Relaxed point defects in BaTm2Te4 (Pnma)

Each is one defect in a periodic cell, named by the atoms that it adds and removes. Nearby atoms may have rearranged, and its site needn't be the most stable one. Unless it was free, the lattice is the bulk crystal's, which may come from another functional.

Tm in place of one Te atom (Ba12Te47Tm25, charge +4, atomic moments summing to 0.5 μB), relaxed in r2SCAN+rVV10:
84
Lattice="0 -13.2104 0 -13.6049 0 0 0 0 -16.0109" pbc="T T T"
Te -11.83 -10.111 -15.696
Te -11.833 -0.902 -15.69
Te -11.838 -5.506 -15.607
Te -8.092 -9.945 -14.888
Te -8.084 -1.066 -14.888
Te -8.05 -5.504 -14.84
Tm -1.042 -5.505 -14.516
Tm -1.138 -9.913 -14.442
Tm -1.141 -1.1 -14.438
Tm -5.923 -12.107 -14.253
Tm -5.987 -7.625 -14.215
Tm -5.987 -3.383 -14.215
Te -4.038 -9.881 -13.516
Te -3.974 -5.504 -13.528
Te -4.04 -1.126 -13.511
Ba -10.412 -7.725 -13.283
Ba -10.409 -3.294 -13.279
Ba -10.423 -12.117 -12.865
Te -0.37 -12.109 -12.559
Te -0.328 -7.728 -12.611
Te -0.33 -3.281 -12.608
Te -7.158 -12.114 -11.509
Te -7.192 -7.739 -11.512
Te -7.194 -3.276 -11.511
Ba -3.556 -12.111 -10.723
Ba -3.561 -7.709 -10.731
Ba -3.556 -3.307 -10.73
Te -10.83 -5.508 -10.562
Te -10.831 -9.874 -10.403
Te -10.83 -1.14 -10.397
Tm -12.829 -7.682 -9.763
Tm -12.829 -3.332 -9.762
Tm -12.854 -12.111 -9.695
Tm -7.88 -9.913 -9.554
Tm -7.919 -5.508 -9.599
Tm -7.879 -1.102 -9.552
Te -1.24 -9.897 -9.26
Te -1.254 -5.507 -9.259
Te -1.239 -1.113 -9.26
Te -5.073 -9.901 -8.483
Te -5.102 -5.509 -8.511
Te -5.07 -1.114 -8.481
Te -8.498 -12.111 -7.574
Te -8.508 -7.699 -7.595
Te -8.509 -3.317 -7.595
Te -12.382 -12.111 -6.772
Te -12.379 -7.705 -6.812
Te -12.381 -3.312 -6.813
Tm -5.662 -12.111 -6.541
Tm -5.695 -7.681 -6.511
Tm -5.693 -3.335 -6.513
Tm -0.816 -9.9 -6.317
Tm -0.796 -5.507 -6.309
Tm -0.813 -1.111 -6.319
Te -2.778 -12.111 -5.51
Te -2.783 -7.707 -5.533
Te -2.781 -3.303 -5.535
Ba -10.046 -9.88 -5.4
Ba -10.02 -5.508 -5.363
Ba -10.041 -1.134 -5.402
Te -6.472 -9.929 -4.617
Te -6.398 -5.507 -4.554
Te -6.472 -1.085 -4.622
Te -13.201 -9.892 -3.511
Te -13.182 -5.505 -3.496
Te -13.2 -1.123 -3.508
Ba -3.262 -9.889 -2.824
Ba -3.093 -5.503 -2.796
Ba -3.261 -1.119 -2.824
Te -9.561 -7.739 -2.557
Te -9.56 -3.277 -2.554
Tm -7.352 -9.581 -1.866
Tm -7.355 -1.431 -1.873
Tm -7.58 -5.508 -1.798
Tm -13.074 -12.111 -1.61
Tm -12.476 -7.682 -1.596
Tm -12.476 -3.329 -1.595
Te -5.854 -12.112 -1.275
Te -5.422 -7.596 -1.16
Te -5.426 -3.416 -1.162
Te -1.642 -7.756 -0.474
Te -1.642 -3.253 -0.474
Te -2.064 -12.111 -0.385
Tm -9.552 -12.119 -0.303

Tm in place of one Ba atom (Ba11Te48Tm25, charge +1), relaxed in r2SCAN+rVV10:
84
Lattice="0 -13.2104 0 -13.6049 0 0 0 0 -16.0109" pbc="T T T"
Te -11.906 -5.505 -15.551
Te -11.835 -10.033 -15.416
Te -11.836 -0.985 -15.417
Te -8.142 -9.998 -14.759
Te -8.033 -5.501 -14.807
Te -8.147 -1.003 -14.758
Tm -1.114 -9.918 -14.453
Tm -1.13 -5.504 -14.467
Tm -1.117 -1.089 -14.454
Tm -6.026 -12.105 -14.245
Tm -6.05 -7.726 -14.228
Tm -6.056 -3.269 -14.228
Te -4.039 -9.922 -13.466
Te -4.06 -5.5 -13.512
Te -4.041 -1.085 -13.465
Tm -10.334 -12.115 -13.259
Ba -10.364 -7.683 -13.322
Ba -10.365 -3.334 -13.319
Te -0.214 -12.108 -12.592
Te -0.384 -7.699 -12.563
Te -0.39 -3.303 -12.561
Te -7.446 -12.107 -11.569
Te -7.191 -7.705 -11.458
Te -7.191 -3.301 -11.457
Te -10.808 -10.015 -10.788
Te -10.803 -0.994 -10.793
Ba -3.514 -12.11 -10.725
Ba -3.558 -7.692 -10.725
Ba -3.556 -3.319 -10.724
Te -10.818 -5.508 -10.533
Tm -12.79 -12.114 -9.775
Tm -12.794 -7.722 -9.797
Tm -12.798 -3.298 -9.796
Tm -7.938 -9.904 -9.564
Tm -7.937 -1.1 -9.564
Tm -7.906 -5.503 -9.546
Te -1.204 -9.913 -9.226
Te -1.193 -5.506 -9.223
Te -1.205 -1.098 -9.225
Te -5.111 -9.929 -8.501
Te -5.09 -5.505 -8.452
Te -5.109 -1.082 -8.501
Te -8.536 -12.108 -7.575
Te -8.528 -7.715 -7.567
Te -8.53 -3.29 -7.568
Te -12.351 -12.112 -6.807
Te -12.356 -7.721 -6.822
Te -12.355 -3.291 -6.823
Tm -5.71 -12.11 -6.47
Tm -5.696 -7.72 -6.466
Tm -5.698 -3.29 -6.469
Tm -0.775 -9.911 -6.247
Tm -0.765 -5.504 -6.244
Tm -0.776 -1.098 -6.248
Te -2.779 -12.109 -5.504
Te -2.769 -7.705 -5.493
Te -2.771 -3.302 -5.495
Ba -10.032 -9.907 -5.272
Ba -10.04 -5.504 -5.278
Ba -10.033 -1.101 -5.273
Te -6.428 -5.505 -4.557
Te -6.436 -9.914 -4.545
Te -6.436 -1.096 -4.545
Te -13.215 -9.911 -3.431
Te -13.209 -5.507 -3.421
Te -13.213 -1.103 -3.434
Ba -3.243 -9.911 -2.724
Ba -3.232 -5.501 -2.705
Ba -3.244 -1.092 -2.724
Te -9.586 -12.112 -2.518
Te -9.571 -7.709 -2.499
Te -9.57 -3.301 -2.499
Tm -7.578 -5.508 -1.751
Tm -7.608 -9.926 -1.736
Tm -7.606 -1.089 -1.736
Tm -12.488 -12.111 -1.52
Tm -12.463 -7.731 -1.511
Tm -12.463 -3.276 -1.508
Te -5.579 -12.111 -1.186
Te -5.581 -7.735 -1.171
Te -5.581 -3.278 -1.169
Te -1.713 -12.108 -0.448
Te -1.686 -7.733 -0.447
Te -1.687 -3.274 -0.447
